Relaxed structures from a DFT study of an O vacancy holding one H in amorphous In-Zn oxide (In:Zn = 5:1)

They can include metastable forms and reference structures, such as a clean host or a free molecule. Learned potentials proposed many of the starting structures, and made any amorphous part.

A periodic cell (HIn60O101Zn12, charge +1), relaxed in HSE06:
174
Lattice="13.2377 0 0 0 13.2377 0 0 0 13.2377" pbc="T T T"
O 0.425 9.501 0.002
In 3.197 12.884 0.027
O 12.137 4.226 0.149
O 5.019 6.24 0.058
O 9.445 0.999 0.28
O 11.406 7.231 0.333
In 2.851 5 0.398
In 5.68 8.207 0.372
O 4.979 11.924 0.436
O 12.428 0.815 0.549
O 6.742 1.823 0.733
In 13.065 6.046 0.707
In 7.591 13.198 0.807
O 3.697 9.072 0.869
Zn 0.719 11.296 0.9
O 3.592 1.363 1.024
In 0.001 2.661 1.026
In 11.633 9.264 1.037
In 8.896 6.954 1.105
O 9.204 11.649 1.051
O 7.594 4.413 1.299
In 10.826 13.086 1.347
O 4.431 3.887 1.371
O 1.795 6.481 1.473
O 12.13 11.352 1.693
O 1.688 3.677 1.795
In 5.754 5.398 1.853
O 2.405 11.676 1.921
O 9.534 8.871 1.964
O 6.243 9.467 2.008
In 4.58 10.873 2.186
O 7.119 6.963 2.38
O 6.801 11.945 2.43
In 2.865 7.988 2.467
In 8.199 10.416 2.456
In 7.269 2.826 2.646
In 3.485 2.493 2.708
O 12.193 2.853 2.817
O 12.687 5.769 2.838
O 9.748 6.217 2.906
O 8.022 0.904 3.118
O 4.388 6.648 3.11
O 12.052 9.077 3.097
In 10.927 4.507 3.219
O 11.09 0.121 3.384
O 5.415 1.936 3.571
O 9.184 3.361 3.591
In 1.223 4.657 3.555
In 5.83 8.234 3.68
O 1.942 1.371 3.796
O 6.41 4.508 3.772
O 1.526 8.797 3.803
O 4.1 9.406 3.767
In 11.842 11.293 3.816
In 2.243 12.547 3.783
In 6.259 0.061 3.895
In 10.187 8.403 3.896
O 4.411 12.279 3.871
In 7.951 5.859 4.045
In 12.931 1.419 4.13
In 13.178 7.518 4.067
In 9.67 1.431 4.239
O 9.713 10.579 4.197
O 3.245 3.987 4.278
O 0.174 12.637 4.568
O 1.282 6.183 4.888
In 4.598 5.557 5.029
O 0.531 3.271 5.077
O 6.296 6.889 5.2
O 8.921 7.369 5.216
O 10.877 4.896 5.288
Zn 5.41 2.54 5.443
O 11.64 7.925 5.427
O 11.377 1.999 5.484
In 2.724 9.233 5.475
O 2.34 11.426 5.59
Zn 4.375 11.629 5.696
In 2.381 2.636 5.806
O 9.373 0.111 5.913
H 6.794 11.598 5.946
O 7.256 2.059 5.979
O 6.413 12.49 5.993
In 7.447 8.671 6.144
O 11.87 10.991 6.059
O 4.005 1.412 6.191
In 12.254 3.845 6.345
O 3.542 7.179 6.266
In 9.725 11.303 6.256
O 5.507 4.24 6.464
In 10.383 6.473 6.466
O 4.487 10.018 6.7
In 0.601 12.248 6.71
O 1.044 8.576 6.831
In 1.706 6.131 6.921
O 1.324 1.087 7.133
In 7.726 3.723 7.071
O 2.668 4.276 7.139
In 12.259 9.188 7.062
O 9.153 9.538 7.139
In 7.727 0.584 7.349
In 10.674 1.229 7.266
O 12.892 5.548 7.296
O 8.767 5.451 7.435
Zn 4.826 8.078 7.43
Zn 3.217 0.773 7.834
O 6.682 7.87 7.934
O 12.162 0.03 8.05
O 11.14 7.596 8.033
O 9.079 2.282 8.099
O 11.808 2.865 8.151
O 9.111 12.315 8.242
In 4.441 4.002 8.287
O 1.103 11.025 8.306
Zn 4.525 10.779 8.58
In 1.831 8.973 8.745
In 0.233 1.809 8.837
O 6.712 4.126 8.879
In 7.432 6.177 8.908
O 3.541 12.464 8.914
O 1.344 6.841 8.994
O 3.888 8.9 9.007
In 9.766 8.932 9.042
O 11.507 10.08 9.01
O 3.922 2.163 9.149
In 12.49 6.362 9.14
O 6.856 0.83 9.314
In 11.188 12.092 9.452
Zn 10.477 3.224 9.679
O 4.101 5.483 9.684
O 5.881 11.547 9.79
Zn 4.933 0.382 9.865
O 1.122 3.56 9.87
In 7.849 12.183 9.977
Zn 7.239 2.642 10.082
O 9.038 7.245 10.067
O 1.342 0.67 10.171
In 1.797 11.811 10.214
O 11.452 4.934 10.357
O 8.555 10.053 10.438
Zn 4.597 7.786 10.459
In 2.263 5.738 10.559
O 6.302 6.704 10.586
O 1.259 9.649 10.586
O 12.045 7.69 10.699
O 11.783 1.889 10.824
In 2.629 2.321 10.898
O 12.68 11.883 10.867
O 9.784 12.643 10.924
O 9.022 2.841 11.027
In 7.537 8.308 11.151
In 12.546 9.707 11.222
Zn 5.256 5.17 11.423
In 12.945 3.784 11.469
O 3.035 7.438 11.539
O 4.162 0.918 11.636
In 10.617 6.529 11.617
O 3.316 11.021 11.564
Zn 10.055 1.258 11.724
O 6.339 3.513 11.696
O 5.626 9.103 11.692
In 5.399 11.151 11.8
In 13.177 0.489 11.877
O 3.569 3.946 11.962
O 1.049 5.389 12.215
O 7.367 12.047 12.156
In 9.242 11.012 12.29
O 1.006 2.316 12.396
In 2.411 9.224 12.368
O 10.861 9.829 12.418
O 1.342 12.391 12.628
In 8.173 3.789 12.71
O 9.116 5.681 12.666
In 4.974 2.417 13.032
O 7.802 8.302 13.146

A periodic cell (HIn60O101Zn12, charge +1), relaxed in r2SCAN:
174
Lattice="13.2377 0 0 0 13.2377 0 0 0 13.2377" pbc="T T T"
In 3.195 12.878 0.02
O 0.464 9.486 0.063
O 12.036 4.246 0.161
O 9.348 1.084 0.295
O 11.311 7.268 0.326
In 2.668 4.824 0.377
In 5.776 8.282 0.351
O 5.058 12.017 0.42
O 12.312 0.835 0.502
In 12.985 6.078 0.701
O 6.641 1.79 0.763
In 7.508 13.175 0.797
O 3.758 9.111 0.924
O 3.51 1.417 0.965
In 13.134 2.651 1.025
In 9.011 7.095 1.023
In 11.676 9.322 1.04
Zn 0.737 11.303 0.962
O 9.145 11.674 1.075
O 4.375 3.928 1.317
O 7.62 4.346 1.318
In 10.731 13.113 1.352
O 1.772 6.404 1.479
In 5.781 5.403 1.743
O 12.129 11.396 1.709
O 1.607 3.602 1.818
O 2.467 11.672 1.94
O 9.59 8.951 1.979
O 6.298 9.5 1.983
O 7.22 6.95 2.248
In 4.683 10.993 2.196
In 2.859 7.914 2.377
O 6.774 11.96 2.526
In 8.242 10.482 2.573
In 3.494 2.475 2.707
In 7.174 2.79 2.653
O 12.061 2.814 2.811
O 12.709 5.82 2.845
O 9.823 6.268 2.827
O 8.042 0.928 3.121
O 4.457 6.749 3.057
O 12.136 9.097 3.104
In 10.948 4.546 3.19
O 11.054 0.152 3.404
In 1.229 4.69 3.548
O 5.387 1.904 3.605
In 6.026 8.145 3.592
O 9.064 3.546 3.706
O 6.306 4.552 3.68
O 1.947 1.38 3.82
O 1.722 8.86 3.801
In 11.836 11.334 3.836
In 2.295 12.55 3.827
In 8.064 5.689 3.949
In 10.254 8.369 3.887
O 4.421 12.28 3.937
O 4.404 9.542 4.011
In 6.327 0.047 4.082
In 12.9 1.411 4.127
In 0.042 7.606 4.098
O 3.238 4.005 4.248
O 9.732 10.571 4.228
In 9.632 1.527 4.279
O 0.197 12.633 4.559
H 4.88 10.068 4.681
O 1.373 6.237 4.861
O 0.509 3.282 5.038
In 4.643 5.54 4.981
O 6.394 6.816 5.165
O 8.987 7.283 5.173
O 10.929 4.911 5.254
O 11.708 7.972 5.448
O 11.347 1.98 5.521
Zn 5.399 2.488 5.486
In 2.752 9.316 5.589
O 2.395 11.514 5.702
In 2.368 2.618 5.784
O 9.301 0.128 5.897
O 7.308 2.1 5.891
Zn 4.411 12.007 5.976
In 7.504 8.534 6.121
O 11.863 11.038 6.088
O 6.309 12.596 6.088
O 3.982 1.333 6.194
O 3.609 7.178 6.274
In 9.679 11.335 6.272
In 12.244 3.815 6.355
O 5.516 4.212 6.437
In 10.475 6.474 6.47
O 4.537 10.07 6.666
In 0.564 12.279 6.732
O 1.086 8.543 6.816
In 1.744 6.134 6.914
In 7.768 3.73 7.034
O 1.297 1.123 7.143
O 2.669 4.253 7.131
In 12.313 9.249 7.11
O 9.132 9.524 7.087
In 7.579 0.532 7.285
In 10.591 1.177 7.311
O 12.893 5.56 7.264
O 8.843 5.444 7.448
Zn 4.862 8.088 7.441
Zn 3.161 0.795 7.876
O 6.713 7.867 7.942
O 11.183 7.624 8.05
O 12.169 0.038 8.073
O 9.036 2.306 8.138
O 11.75 2.869 8.157
In 4.463 4.025 8.283
O 1.042 10.952 8.287
O 9.212 12.359 8.26
Zn 4.584 10.786 8.541
In 1.854 8.935 8.771
In 0.165 1.809 8.86
O 6.713 4.117 8.855
In 7.471 6.143 8.895
O 3.516 12.441 8.9
O 1.371 6.819 8.997
O 3.922 8.914 9.01
In 9.757 8.946 8.998
O 3.923 2.171 9.139
In 12.511 6.339 9.142
O 11.513 10.079 9.057
O 6.851 0.839 9.32
In 11.163 12.106 9.501
Zn 10.393 3.226 9.624
O 4.115 5.539 9.664
Zn 4.943 0.378 9.841
O 5.897 11.575 9.756
O 1.095 3.602 9.874
O 9.053 7.244 10.033
In 7.902 12.215 10.004
Zn 7.25 2.64 10.061
O 1.345 0.678 10.165
In 1.77 11.796 10.193
O 11.393 4.92 10.327
Zn 4.563 7.721 10.442
O 8.531 10.062 10.357
O 6.31 6.703 10.541
In 2.259 5.678 10.577
O 1.287 9.635 10.613
O 12.103 7.646 10.741
O 11.774 1.867 10.795
O 12.756 11.878 10.825
In 2.602 2.313 10.875
O 9.021 2.834 11.025
In 7.495 8.325 11.049
O 9.787 12.613 11.004
In 12.542 9.701 11.187
Zn 5.292 5.198 11.432
In 12.865 3.774 11.462
O 4.149 0.909 11.603
In 10.565 6.527 11.56
O 3.023 7.41 11.569
O 3.295 11.071 11.627
Zn 10.027 1.218 11.738
O 6.335 3.517 11.688
O 5.592 9.108 11.661
In 5.389 11.178 11.764
In 13.157 0.481 11.88
O 3.526 3.993 11.888
O 0.972 5.382 12.231
O 7.353 12.003 12.152
O 0.97 2.347 12.406
In 2.432 9.222 12.399
O 10.91 9.903 12.425
In 9.058 10.72 12.41
O 8.998 5.762 12.614
In 8.203 3.763 12.723
O 1.3 12.413 12.704
In 4.952 2.419 12.985
O 8.027 8.663 13.01
O 5.254 6.318 13.187

A periodic cell (HIn60O101Zn12, charge +1), relaxed in HSE06:
174
Lattice="13.2377 0 0 0 13.2377 0 0 0 13.2377" pbc="T T T"
In 3.193 12.91 0.04
O 12.059 4.242 0.143
O 0.463 9.509 0.052
O 9.366 1.011 0.307
O 11.345 7.275 0.31
In 2.614 4.73 0.385
In 5.744 8.286 0.357
O 4.999 11.97 0.416
O 12.312 0.818 0.495
In 12.982 6.056 0.71
O 6.597 1.722 0.812
In 7.543 13.157 0.799
O 3.723 9.08 0.919
O 3.516 1.433 0.986
In 13.102 2.639 1.023
In 9.013 7.111 1.044
In 11.694 9.32 1.048
Zn 0.745 11.315 0.957
O 9.149 11.633 1.103
O 4.363 3.936 1.326
O 7.607 4.31 1.282
In 10.748 13.07 1.348
O 1.769 6.358 1.462
In 5.787 5.396 1.722
O 12.143 11.387 1.743
O 1.576 3.569 1.84
O 9.582 8.948 1.999
O 6.272 9.492 1.97
O 2.453 11.686 1.955
O 7.219 6.943 2.236
In 4.664 10.974 2.199
In 2.858 7.86 2.359
O 6.776 11.954 2.508
In 7.185 2.774 2.638
In 8.227 10.472 2.608
In 3.518 2.472 2.731
O 12.073 2.825 2.821
O 12.706 5.798 2.841
O 9.812 6.236 2.816
O 4.47 6.738 3.034
O 12.134 9.066 3.094
O 8.033 0.931 3.163
In 10.939 4.537 3.228
O 11.055 0.161 3.39
O 5.396 1.903 3.634
O 6.322 4.527 3.638
In 1.22 4.668 3.558
In 6.029 8.141 3.589
O 9.074 3.529 3.711
O 1.96 1.383 3.831
O 1.724 8.782 3.789
In 11.83 11.363 3.85
In 2.286 12.563 3.828
In 8.044 5.699 3.93
In 10.255 8.39 3.893
O 4.41 12.271 3.916
O 4.39 9.525 4.003
In 6.309 0.034 4.051
In 12.898 1.43 4.143
In 0.024 7.572 4.088
O 3.234 4.011 4.248
O 9.758 10.591 4.234
In 9.641 1.515 4.278
O 0.181 12.665 4.575
H 4.87 10.02 4.689
O 1.312 6.197 4.886
In 4.679 5.512 4.959
O 0.518 3.268 5.056
O 6.404 6.766 5.121
O 8.989 7.286 5.145
O 10.961 4.932 5.277
O 11.701 7.962 5.435
O 11.342 2.018 5.509
Zn 5.426 2.459 5.526
In 2.723 9.306 5.565
O 2.361 11.493 5.662
In 2.377 2.622 5.787
O 9.348 0.137 5.921
Zn 4.416 11.967 5.937
O 7.318 2.083 5.994
In 7.512 8.595 6.037
O 6.305 12.601 6.05
O 11.873 11.034 6.085
O 3.967 1.348 6.206
O 3.584 7.182 6.257
In 9.694 11.337 6.285
In 12.277 3.846 6.367
O 5.503 4.204 6.448
In 10.434 6.488 6.459
O 4.487 10.08 6.659
In 0.574 12.277 6.734
O 1.063 8.593 6.83
In 1.76 6.126 6.92
In 7.791 3.706 7.1
O 2.665 4.247 7.136
In 12.277 9.234 7.082
O 9.166 9.509 7.064
O 1.291 1.105 7.156
In 7.583 0.459 7.291
In 10.608 1.233 7.299
O 12.935 5.559 7.298
O 8.819 5.451 7.422
Zn 4.85 8.122 7.399
O 6.713 7.888 7.841
Zn 3.157 0.808 7.888
O 11.173 7.621 8.031
O 12.128 0.048 8.073
O 11.805 2.878 8.146
O 9.109 2.354 8.2
O 9.105 12.305 8.235
In 4.452 4.019 8.28
O 1.085 11.005 8.305
Zn 4.566 10.797 8.561
In 7.445 6.193 8.826
In 1.841 8.966 8.766
In 0.181 1.802 8.865
O 6.72 4.148 8.87
O 3.539 12.463 8.912
O 1.376 6.843 9.004
O 3.906 8.923 8.992
In 9.748 8.957 8.987
O 11.491 10.103 9.027
In 12.517 6.372 9.136
O 3.928 2.179 9.15
O 6.87 0.836 9.319
In 11.157 12.118 9.499
Zn 10.428 3.233 9.638
O 4.098 5.494 9.688
O 5.901 11.574 9.785
Zn 4.954 0.396 9.852
O 1.102 3.567 9.881
O 9.044 7.249 10.002
In 7.899 12.189 10.03
Zn 7.271 2.643 10.06
O 1.348 0.679 10.178
In 1.782 11.81 10.201
O 11.425 4.954 10.337
Zn 4.573 7.787 10.448
O 8.544 10.037 10.388
O 6.295 6.74 10.474
In 2.268 5.729 10.592
O 1.258 9.641 10.604
O 12.066 7.699 10.705
O 11.782 1.893 10.81
O 12.742 11.896 10.828
In 2.609 2.32 10.88
O 9.773 12.663 10.943
O 9.029 2.871 11.058
In 7.516 8.289 11.073
In 12.529 9.734 11.194
Zn 5.287 5.204 11.404
In 12.889 3.775 11.453
In 10.583 6.555 11.547
O 4.15 0.924 11.624
O 3.038 7.445 11.565
O 3.292 11.04 11.589
Zn 10.014 1.234 11.747
O 6.335 3.523 11.694
O 5.628 9.114 11.68
In 5.378 11.171 11.774
In 13.168 0.491 11.88
O 3.527 3.965 11.92
O 0.98 5.385 12.214
O 7.36 11.966 12.183
O 0.97 2.352 12.423
In 2.412 9.238 12.388
O 10.924 9.953 12.459
In 9.024 10.647 12.463
O 9.007 5.835 12.603
In 8.192 3.881 12.665
O 1.322 12.427 12.695
In 4.965 2.423 13.004
O 8.054 8.664 13.012
O 5.353 6.323 13.156
